Relaxed point defects in Sc2SiSe (R-3m)

Each is one defect in a periodic cell, named by the atoms that it adds and removes. Nearby atoms may have rearranged, and its site needn't be the most stable one. Unless it was free, the lattice is the bulk crystal's, which may come from another functional.

One Se vacancy (Sc24Se11Si12, net moment 1.1 μB), relaxed in r2SCAN+rVV10:
47
Lattice="-7.6672 2.2133 -6.4249 -1.9168 -7.7467 -6.4249 9.584 -21.0267 12.8497" pbc="T T T"
Se -7.666 -6.642 -9.637
Sc -5.735 -12.168 -7.941
Sc -5.763 -5.532 -7.944
Sc -7.673 -2.225 -7.944
Si -3.826 -11.039 -6.436
Si -5.723 -7.754 -6.436
Si -3.861 -4.419 -6.414
Si -5.758 -1.134 -6.414
Sc -3.838 -13.201 -4.951
Sc -1.911 -9.948 -4.906
Sc -3.821 -6.641 -4.906
Sc -5.779 -3.336 -4.879
Se -1.924 -18.801 -3.212
Se -1.935 -12.187 -3.203
Se -3.823 -8.847 -3.209
Se -1.918 -5.532 -3.212
Se -3.834 -2.213 -3.212
Sc -0.009 -17.707 -1.518
Sc -1.843 -14.344 -1.47
Sc 0.013 -11.056 -1.516
Sc -1.921 -7.749 -1.509
Sc -1.889 -1.09 -1.546
Si -0.028 -19.936 -0.011
Si 1.928 -16.608 0.021
Si 0.028 -13.264 0.011
Si -1.918 -9.946 0.021
Si -0.015 -6.649 0.026
Sc 1.921 -25.451 1.509
Sc 1.843 -18.856 1.47
Sc 0.009 -15.493 1.518
Sc 1.939 -12.161 1.529
Sc 0.067 -8.897 1.474
Se 3.823 -24.353 3.209
Se 1.935 -21.013 3.203
Se 1.924 -14.399 3.212
Se 1.896 -7.755 3.222
Sc 5.729 -23.253 4.896
Sc 3.829 -13.287 4.907
Sc 3.838 -19.999 4.951
Sc 1.85 -16.557 4.951
Si 1.932 -18.804 6.399
Si 5.739 -18.806 6.403
Si 3.834 -15.507 6.403
Sc 7.655 -24.357 7.941
Sc 5.735 -21.032 7.941
Sc 5.755 -14.379 7.943
Se 7.688 -19.911 9.628
